Relaxed structures from a DFT study of randomly placed O atoms on N sites in HfN (Fm-3m); 5.8 per 100 lattice sites, or 12% of the N sites

They can include metastable forms, forms that only their symmetry keeps from distorting, and reference structures, such as a clean host or a free molecule. Many lattices were held, and may come from another functional. Learned potentials proposed many of the starting structures, and made any amorphous part.

A periodic cell (104 Hf, 92 N and 12 O atoms), relaxed in PBEsol with the lattice free:
208
Lattice="6.746 -8.9791 6.7457 -11.217 -6.7201 -0.0074 4.4909 -6.7392 -11.2428" pbc="T T T"
N -4.461 -15.7 -8.982
N -2.236 -13.474 -8.999
Hf -4.484 -13.448 -8.995
N -4.496 -11.22 -8.991
Hf -2.245 -11.224 -9.006
N 0.002 -11.23 -8.997
Hf 2.253 -11.242 -9.016
Hf -0.001 -9.056 -8.994
N -2.234 -8.965 -9.005
N 2.24 -8.971 -8.981
Hf 4.499 -8.992 -8.998
Hf 2.315 -6.714 -8.995
N 4.502 -6.743 -8.985
Hf 0.014 -13.448 -8.94
Hf -2.219 -17.948 -6.756
Hf -4.536 -15.705 -6.753
Hf 0.087 -15.727 -6.762
N 2.276 -15.711 -6.765
N -4.482 -13.464 -6.751
Hf 2.262 -13.464 -6.759
N 4.496 -13.461 -6.753
Hf 6.69 -13.473 -6.76
Hf -2.243 -13.408 -6.76
O -6.729 -11.185 -6.761
Hf -4.422 -11.22 -6.761
N 2.249 -11.221 -6.756
Hf -2.242 -8.986 -6.759
Hf 2.253 -8.98 -6.751
N 2.247 -6.738 -6.765
Hf 2.175 -4.5 -6.755
N 0.014 -17.973 -6.724
O -2.225 -15.719 -6.747
N 0.009 -13.476 -6.743
N -2.232 -11.221 -6.745
Hf 0 -11.216 -6.743
Hf 4.505 -11.218 -6.732
N 6.755 -11.222 -6.749
N -4.497 -8.982 -6.749
N 0.009 -8.968 -6.743
N 4.49 -8.987 -6.737
Hf 4.498 -6.795 -6.733
Hf 0.007 -6.734 -6.666
Hf 6.772 -15.727 -4.571
Hf -2.243 -6.717 -4.567
Hf 2.251 -6.726 -4.562
O 0.001 -20.191 -4.539
Hf 2.324 -20.196 -4.48
N -2.222 -17.962 -4.514
N 2.249 -17.959 -4.507
Hf 4.503 -17.957 -4.502
Hf 0.009 -17.872 -4.499
N 6.748 -17.944 -4.503
N -4.475 -15.698 -4.519
N -0.002 -15.699 -4.522
Hf 2.253 -15.713 -4.502
N 4.516 -15.714 -4.479
N 9.009 -15.708 -4.485
Hf -4.484 -13.46 -4.511
N -2.239 -13.47 -4.518
Hf 0.011 -13.486 -4.506
N 2.268 -13.465 -4.512
Hf 4.514 -13.475 -4.496
N 6.738 -13.481 -4.508
N -4.492 -11.221 -4.53
Hf -2.248 -11.219 -4.493
N 0.001 -11.234 -4.504
Hf 2.255 -11.22 -4.497
N 4.502 -11.221 -4.488
Hf 6.756 -11.224 -4.507
N -6.728 -8.972 -4.515
Hf -4.487 -8.981 -4.503
N -2.246 -8.963 -4.494
Hf 0.005 -8.974 -4.482
N 2.254 -8.971 -4.493
Hf 4.497 -8.969 -4.48
N -4.486 -6.73 -4.51
N 0.003 -6.732 -4.488
N 4.489 -6.734 -4.492
Hf -0.001 -4.485 -4.48
N 2.255 -4.492 -4.514
Hf -2.24 -15.712 -4.429
Hf 8.919 -13.477 -4.405
Hf -6.726 -11.225 -4.427
Hf 0.009 -20.198 -2.277
Hf -2.221 -17.961 -2.265
N 0.023 -17.959 -2.254
Hf 2.263 -17.97 -2.253
Hf -4.48 -15.719 -2.268
Hf 0.031 -15.711 -2.268
Hf 4.428 -15.707 -2.257
N 0 -13.451 -2.257
N 4.507 -13.472 -2.251
Hf -2.243 -13.442 -2.262
Hf 2.251 -13.441 -2.256
Hf 6.755 -13.407 -2.261
Hf -4.488 -11.206 -2.28
Hf 0.019 -11.201 -2.316
Hf 4.486 -11.226 -2.25
Hf -6.731 -8.977 -2.258
N 0.014 -8.967 -2.272
Hf -4.55 -6.717 -2.333
O -2.285 -6.723 -2.259
Hf -0.032 -6.734 -2.309
Hf 4.561 -6.739 -2.259
Hf 2.232 -4.427 -2.258
Hf 0.067 -2.248 -2.264
N -2.221 -15.701 -2.243
N 2.255 -15.703 -2.244
O 6.736 -15.727 -2.231
N -4.48 -13.464 -2.245
N 8.99 -13.466 -2.22
N -6.741 -11.227 -2.242
N -2.226 -11.213 -2.24
N 2.246 -11.231 -2.238
N 6.739 -11.226 -2.244
Hf 2.242 -9.052 -2.237
N -8.963 -8.961 -2.25
Hf -2.224 -9.034 -2.235
N 4.488 -8.979 -2.24
N -4.476 -8.948 -2.249
N -6.728 -6.734 -2.238
O 2.221 -6.741 -2.226
Hf -2.23 -4.484 -2.24
N 0.009 -4.492 -2.245
Hf -0.018 -8.947 -0.083
N -2.228 -17.953 -0.02
Hf 0.01 -17.863 -0.013
N -4.479 -15.697 -0.004
Hf -2.232 -15.704 -0.019
N 0.016 -15.699 -0.01
Hf 2.264 -15.708 0.012
N 4.514 -15.729 -0.03
Hf -4.476 -13.46 0.018
Hf 0.008 -13.541 -0.015
Hf 4.509 -13.481 -0.003
N 6.738 -13.472 -0.002
N -2.231 -13.444 -0.011
N 2.255 -13.448 -0.001
Hf -6.724 -11.202 -0.012
N -4.479 -11.222 -0.008
Hf -2.289 -11.191 -0.002
O 0.01 -11.219 -0.001
Hf 2.313 -11.201 0.012
N 4.508 -11.23 -0.017
Hf 6.745 -11.217 0.015
Hf -8.958 -8.971 0.014
N -6.704 -8.958 -0.023
Hf -4.459 -9.031 -0.005
N -2.244 -8.967 -0.006
N 2.223 -8.974 0.012
Hf 4.483 -8.975 -0.001
N -8.984 -6.719 -0.008
Hf -6.796 -6.728 0.01
O -4.443 -6.723 -0.028
O 0.062 -6.696 -0.019
N 4.501 -6.73 -0.016
N -6.715 -4.491 -0.011
N -2.254 -4.493 -0.005
N 2.233 -4.518 -0.005
Hf -4.477 -4.412 -0.012
Hf -0.016 -4.416 -0.017
N -0.005 -2.249 -0.018
Hf 0 -0.076 -0.001
Hf 2.314 -6.754 0.089
Hf -2.188 -6.742 0.065
Hf -2.256 -2.236 0.075
Hf -2.221 -17.961 2.23
N -2.241 -15.707 2.221
N -4.477 -13.456 2.243
Hf -2.224 -13.45 2.235
N 0.018 -13.461 2.227
N -6.712 -11.214 2.24
N -2.21 -11.207 2.228
N 2.244 -11.21 2.246
Hf 4.487 -11.228 2.183
Hf -6.714 -8.976 2.176
Hf -2.298 -8.972 2.219
O 0.019 -8.994 2.241
N -4.492 -8.948 2.235
Hf 4.489 -6.736 2.196
N 0.013 -4.487 2.248
Hf -4.484 -15.703 2.259
Hf 0.012 -15.688 2.25
Hf 2.262 -13.452 2.255
N 4.504 -13.461 2.251
Hf 0.019 -11.285 2.31
Hf -4.472 -11.204 2.268
N 6.739 -11.223 2.256
Hf 2.334 -8.977 2.254
N 4.517 -8.986 2.258
N -2.231 -6.743 2.26
Hf 0.005 -6.67 2.28
N 2.243 -6.739 2.266
Hf 2.262 -4.495 2.256
Hf -4.403 -13.456 4.412
N -4.467 -15.694 4.499
Hf -2.222 -15.71 4.481
N -2.224 -13.468 4.505
Hf 0.014 -13.462 4.485
N 2.262 -13.473 4.498
Hf -2.236 -11.221 4.481
N 0.002 -11.213 4.5
Hf 2.199 -11.23 4.482
O 4.513 -11.2 4.506
N 2.248 -8.986 4.48
Hf 4.501 -8.959 4.516
O 4.525 -6.72 4.533
Hf 0.01 -8.969 4.562

A periodic cell (104 Hf, 92 N and 12 O atoms), relaxed in PBEsol with the lattice free:
208
Lattice="-11.2146 0.003 -6.7203 -4.4981 8.9944 8.977 4.4965 8.9988 -8.9822" pbc="T T T"
N -6.716 8.997 -13.461
Hf -4.466 9.003 -13.456
Hf -4.48 6.74 -11.22
Hf -8.919 6.77 -11.198
N -6.717 6.763 -11.215
Hf -6.727 8.998 -11.219
N -4.479 8.998 -11.217
Hf -2.237 9 -11.219
N 0.003 8.987 -11.225
N -6.73 11.248 -11.226
Hf -4.482 11.249 -11.208
N -6.692 4.478 -8.973
Hf -6.749 6.736 -8.966
N -8.983 6.761 -8.964
N -4.492 6.763 -8.972
Hf -2.234 6.753 -8.978
Hf -8.91 8.983 -8.973
N -6.722 8.999 -8.97
Hf -4.488 9.006 -8.974
N -2.245 9.007 -8.965
Hf 0 9.006 -8.973
N 2.251 9 -8.977
N -8.966 11.235 -8.959
N -4.483 11.244 -8.966
Hf -6.722 11.258 -8.981
Hf -2.247 11.252 -9.047
Hf -8.979 13.486 -8.967
N -6.737 13.508 -8.986
Hf -8.897 4.519 -8.931
Hf 0.005 6.804 -6.791
Hf -2.24 13.564 -6.787
Hf -11.214 0.008 -6.718
Hf -8.969 2.242 -6.745
N -6.709 2.254 -6.715
Hf -11.214 4.508 -6.661
N -8.968 4.496 -6.729
Hf -6.726 4.507 -6.733
N -4.49 4.494 -6.74
Hf -2.293 4.505 -6.721
N -2.231 6.745 -6.728
N 2.242 6.737 -6.718
Hf -8.974 6.754 -6.733
N -6.72 6.753 -6.717
Hf -4.474 6.751 -6.729
Hf -2.243 8.943 -6.714
Hf -11.213 8.985 -6.658
N -8.975 9.001 -6.731
Hf -6.727 8.991 -6.723
N -4.484 9.01 -6.736
N -0.002 9.009 -6.741
Hf 2.245 8.984 -6.732
Hf -8.969 11.245 -6.716
N -6.742 11.243 -6.735
N 2.265 11.24 -6.745
Hf -4.553 11.263 -6.728
O -2.247 11.255 -6.738
Hf 0.067 11.254 -6.723
N -8.964 13.501 -6.729
Hf -6.707 13.502 -6.736
N -4.461 13.507 -6.704
N -11.206 15.743 -6.723
Hf -8.964 15.745 -6.73
N -6.727 15.744 -6.72
Hf -0.013 9.1 -4.553
Hf -11.217 2.244 -4.485
Hf -6.737 2.24 -4.475
N -4.485 2.249 -4.482
N -8.981 2.253 -4.482
N -11.222 4.498 -4.479
Hf -8.966 4.498 -4.488
N -6.712 4.497 -4.476
Hf -4.46 4.494 -4.493
N -2.242 4.492 -4.49
Hf -0.067 4.599 -4.454
Hf -11.209 6.746 -4.493
N -8.962 6.74 -4.48
Hf -6.729 6.742 -4.483
Hf -2.29 6.745 -4.479
N -4.498 6.756 -4.48
O 0.001 6.86 -4.514
N -11.208 8.995 -4.467
Hf -8.973 8.989 -4.48
N -6.726 8.991 -4.483
Hf -4.473 9.022 -4.494
N -2.238 8.979 -4.482
N 2.23 8.976 -4.487
Hf -11.242 11.245 -4.547
N -8.979 11.239 -4.483
Hf -6.714 11.249 -4.488
N -4.457 11.245 -4.482
Hf -2.224 11.185 -4.487
Hf 2.232 11.243 -4.489
N 0.001 11.27 -4.488
Hf -4.558 13.416 -4.484
N -11.196 13.492 -4.473
Hf -8.972 13.499 -4.479
N -6.74 13.508 -4.486
O -2.269 13.517 -4.477
Hf 0.056 13.476 -4.5
Hf -11.223 15.744 -4.485
O -4.465 15.715 -4.468
N -8.981 15.753 -4.491
Hf -6.785 15.758 -4.489
Hf -2.293 4.52 -2.256
Hf -2.297 8.93 -2.26
Hf -8.899 11.24 -2.312
Hf 0.047 11.316 -2.26
N -4.475 13.504 -2.264
N 0 13.512 -2.254
N -2.257 15.746 -2.254
N -6.734 15.752 -2.253
Hf -4.467 2.238 -2.238
Hf 0.014 2.166 -2.182
N -6.725 2.252 -2.246
N -2.212 2.262 -2.25
O 0.014 4.436 -2.221
N -13.458 4.511 -2.234
Hf -11.218 4.499 -2.247
N -8.976 4.505 -2.241
Hf -6.735 4.501 -2.226
N -4.498 4.498 -2.237
N -11.229 6.735 -2.24
N -6.725 6.743 -2.241
Hf 0.01 6.693 -2.23
Hf -8.974 6.763 -2.233
Hf -4.477 6.753 -2.235
N -2.235 6.753 -2.238
Hf -11.214 8.934 -2.243
N -8.97 9.012 -2.229
Hf -6.728 8.985 -2.238
N -4.487 9.004 -2.244
O 0.001 8.966 -2.248
Hf -13.421 11.172 -2.24
O -11.167 11.24 -2.226
N -6.75 11.241 -2.229
O -2.273 11.239 -2.233
Hf -4.575 11.256 -2.238
N -8.996 13.475 -2.231
Hf -6.735 13.504 -2.23
Hf -11.201 13.558 -2.23
Hf -2.235 13.555 -2.175
Hf -4.495 15.743 -2.163
Hf -0.002 15.75 -2.245
Hf -4.509 13.494 -0.059
N -4.5 2.251 0.012
Hf -2.25 2.251 -0.011
N -0.006 2.254 0.001
Hf -8.979 4.491 0.022
N -6.725 4.496 0.008
Hf -4.481 4.493 0.017
N -2.238 4.497 -0.011
N -13.465 6.746 0.011
N -8.978 6.739 0
Hf -6.731 6.745 0.009
N -4.485 6.744 -0.001
Hf -2.244 6.745 -0.004
N -0.004 6.743 -0.019
Hf -11.222 6.758 0.019
Hf -8.979 8.938 0.011
Hf -13.45 9.016 0.015
N -11.205 9.009 -0.008
N -6.74 9.002 0.002
Hf -4.491 9 0.005
N -2.24 8.994 -0.028
N -4.477 11.244 -0.005
N 0 11.226 -0.035
N -13.502 11.275 -0.014
O -9.016 11.255 -0.019
Hf -6.677 11.251 0.025
N -6.755 13.496 0.017
N -2.257 13.492 -0.001
Hf -0.006 13.481 -0.005
Hf -8.98 13.566 0.002
N -4.484 15.749 0.012
Hf -2.24 15.742 0.003
Hf -11.319 11.242 0.071
Hf -2.243 11.242 0.08
N -4.509 4.503 2.249
Hf -2.265 4.497 2.235
Hf -8.986 6.749 2.193
Hf -4.495 6.751 2.242
N -2.241 6.751 2.243
Hf -11.218 8.991 2.246
N -8.985 8.993 2.248
Hf -6.743 8.997 2.25
N -4.486 8.99 2.249
Hf -2.238 9.01 2.232
Hf -4.504 11.183 2.188
Hf -2.169 13.497 2.176
N -6.746 6.756 2.259
N -13.469 8.983 2.264
Hf -8.953 11.235 2.297
N -6.721 11.254 2.253
N -2.279 11.267 2.271
O -4.464 13.481 2.276
N -4.49 6.737 4.488
Hf -6.67 6.818 4.492
Hf -2.262 6.767 4.487
N -11.219 8.992 4.493
Hf -8.98 9.045 4.488
N -6.741 9.004 4.495
Hf -4.496 8.951 4.494
N -2.246 8.986 4.483
Hf -6.778 11.242 4.488
O -4.435 11.337 4.49
O -2.304 13.45 4.452
Hf -6.745 8.987 6.734
N -4.49 8.977 6.741

A periodic cell (104 Hf, 92 N and 12 O atoms), relaxed in PBEsol with the lattice free:
208
Lattice="0.0008 -8.9691 8.9695 -4.4949 8.9901 8.9902 -13.4944 -2.2493 -2.2506" pbc="T T T"
Hf -13.474 -4.426 -0.002
N -13.49 -2.226 -0.001
Hf -11.243 -2.24 -0.014
N -8.996 -2.245 -0.01
Hf -9.056 -0.078 0.004
O -6.722 -0.007 -0.009
Hf -13.486 0.01 0.061
Hf -4.417 -0.013 0.062
N -13.496 -4.496 2.236
Hf -11.236 -4.486 2.24
N -8.972 -4.494 2.23
N -6.743 -2.252 2.229
N -2.221 -2.256 2.242
Hf -13.503 -2.246 2.245
N -11.253 -2.243 2.246
Hf -8.993 -2.237 2.24
Hf -4.492 -2.243 2.24
Hf -11.233 -0.055 2.237
N -13.48 0.01 2.25
N -9 0.024 2.234
N -4.505 0.005 2.24
Hf -2.249 -0.006 2.239
Hf -13.482 -6.737 2.293
Hf -6.734 -4.491 2.297
Hf -6.759 -0.007 2.311
Hf -8.921 2.253 2.317
Hf -6.74 -2.225 4.415
Hf -6.75 2.242 4.421
N -13.5 -6.734 4.496
Hf -11.254 -6.74 4.481
N -8.993 -6.729 4.482
Hf -13.512 -4.491 4.479
N -11.258 -4.482 4.486
Hf -8.999 -4.482 4.485
N -6.743 -4.469 4.484
Hf -4.487 -4.487 4.485
N -2.229 -4.481 4.474
N -13.498 -2.246 4.478
Hf -11.228 -2.228 4.498
N -8.972 -2.243 4.494
N -4.506 -2.244 4.497
Hf -2.254 -2.242 4.48
N -15.729 0.008 4.482
Hf -13.506 0.003 4.484
N -11.257 0.009 4.477
Hf -8.993 0.004 4.483
N -6.739 0.008 4.508
Hf -4.487 0.003 4.478
N -2.247 0.002 4.496
N -13.484 2.25 4.478
Hf -11.229 2.239 4.548
N -4.505 2.25 4.512
Hf -2.246 2.245 4.479
Hf -15.744 2.252 4.503
N -8.985 2.254 4.5
N -15.75 4.496 4.494
N -11.243 4.485 4.493
N -6.728 4.484 4.505
Hf -4.49 4.493 4.507
N -2.258 4.491 4.502
O -13.497 -8.976 6.706
Hf -11.159 -8.966 6.73
N -8.999 -8.963 6.724
N -6.743 -6.756 6.733
Hf -13.49 -6.659 6.734
N -11.249 -6.742 6.708
Hf -9 -6.707 6.667
Hf -4.49 -6.66 6.726
N -2.25 -6.748 6.73
Hf -6.763 -4.562 6.723
N -13.483 -4.466 6.734
Hf -11.235 -4.502 6.678
N -8.999 -4.46 6.729
N -4.507 -4.458 6.729
Hf -2.25 -4.501 6.721
N -11.262 -2.256 6.744
N -15.72 -2.24 6.74
Hf -13.479 -2.238 6.667
Hf -9.076 -2.233 6.733
O -6.748 -2.236 6.721
Hf -4.417 -2.234 6.736
N -2.239 -2.243 6.73
Hf -15.747 0.006 6.741
N -13.486 -0.005 6.729
Hf -11.233 0.003 6.726
N -8.971 0.006 6.734
Hf -6.735 0.014 6.729
N -4.509 -0.003 6.718
Hf -2.271 0.013 6.748
Hf -13.503 2.235 6.678
Hf -4.417 2.234 6.75
N -15.747 2.253 6.744
Hf -9.064 2.25 6.724
O -6.728 2.261 6.734
Hf -15.732 4.495 6.746
Hf -11.243 4.521 6.665
N -9 4.477 6.74
N -4.507 4.48 6.729
Hf -6.754 4.573 6.747
Hf -13.488 6.729 6.731
Hf -8.998 6.67 6.747
Hf -4.495 6.74 6.743
N -11.267 2.269 6.75
N -13.478 4.473 6.752
Hf -11.324 -6.768 8.894
Hf -4.492 4.504 8.915
N -11.253 -8.963 8.967
N -2.237 -8.96 8.966
N -13.502 -6.747 8.97
O -9.022 -6.746 8.991
N -4.514 -6.744 8.969
Hf -2.333 -6.723 8.968
Hf -6.685 -6.649 8.973
Hf -13.552 -4.563 8.973
N -15.737 -4.468 8.975
O -11.245 -4.462 9.003
N -6.731 -4.456 8.968
Hf -4.508 -4.488 8.974
N -2.252 -4.486 8.965
Hf -8.924 -4.438 8.965
Hf -15.803 -2.224 8.971
O -13.482 -2.238 8.98
Hf -11.168 -2.158 8.973
N -8.973 -2.238 8.971
Hf -6.75 -2.241 9.046
N -4.51 -2.229 8.969
Hf -2.25 -2.233 8.985
N -15.743 0.004 8.981
Hf -13.519 0.034 8.974
N -11.254 0.002 8.982
Hf -8.986 0.007 8.988
N -6.735 -0.004 8.966
Hf -4.489 0.026 8.965
Hf -15.713 2.237 8.979
Hf -11.162 2.162 8.978
O -13.45 2.301 8.988
N -8.98 2.261 8.965
N -4.518 2.272 8.986
N -15.758 4.493 8.987
O -11.268 4.464 8.973
Hf -8.923 4.509 8.984
N -6.724 4.491 8.99
Hf -13.578 4.586 8.988
Hf -11.238 6.733 8.994
Hf -6.76 6.747 8.99
N -4.5 6.731 8.995
N -9.005 6.751 8.981
Hf -4.521 8.918 8.994
Hf -6.756 2.244 9.05
Hf -13.554 -6.71 11.21
O -11.216 -6.711 11.182
N -6.734 -6.736 11.198
Hf -4.503 -6.716 11.219
N -2.243 -6.725 11.202
Hf -15.725 -4.478 11.212
N -13.477 -4.469 11.207
N -9.025 -4.496 11.2
Hf -6.763 -4.483 11.22
N -4.486 -4.469 11.23
Hf -2.219 -4.474 11.215
Hf -9.001 -2.251 11.22
N -15.739 -2.228 11.211
N -11.254 -2.229 11.213
N -6.733 -2.227 11.228
Hf -4.476 -2.231 11.216
Hf -15.734 0.022 11.216
N -13.488 0.005 11.212
Hf -11.245 0.009 11.236
N -8.986 0.002 11.231
Hf -6.733 0.027 11.22
N -4.496 0.003 11.224
Hf -4.473 2.198 11.229
N -15.75 2.265 11.223
N -11.263 2.259 11.214
Hf -8.995 2.261 11.218
N -6.726 2.272 11.238
N -9.01 4.504 11.227
Hf -6.824 4.5 11.228
O -4.485 4.51 11.232
Hf -11.25 -4.413 11.298
Hf -13.494 -2.237 11.285
Hf -13.512 2.252 11.288
Hf -8.984 0.019 13.41
Hf -13.505 -4.472 13.459
Hf -8.977 -4.471 13.458
Hf -15.761 -2.23 13.461
N -13.504 -2.23 13.468
Hf -11.237 -2.233 13.471
N -8.993 -2.216 13.475
Hf -6.75 -2.23 13.458
N -4.491 -2.23 13.465
N -15.764 0.006 13.475
Hf -13.501 0.011 13.458
N -11.237 0.014 13.473
N -6.748 0.015 13.47
Hf -4.498 0.019 13.481
Hf -11.226 2.262 13.472
N -8.993 2.25 13.471
Hf -6.756 2.264 13.471
N -4.498 2.264 13.453
Hf -4.511 2.268 15.64
N -15.764 -2.217 15.7
N -11.232 -2.197 15.723
N -6.747 -2.214 15.705
Hf -11.337 0.027 15.651
O -9.03 0.017 15.723
Hf -6.685 0.007 15.715
N -4.496 0.023 15.728
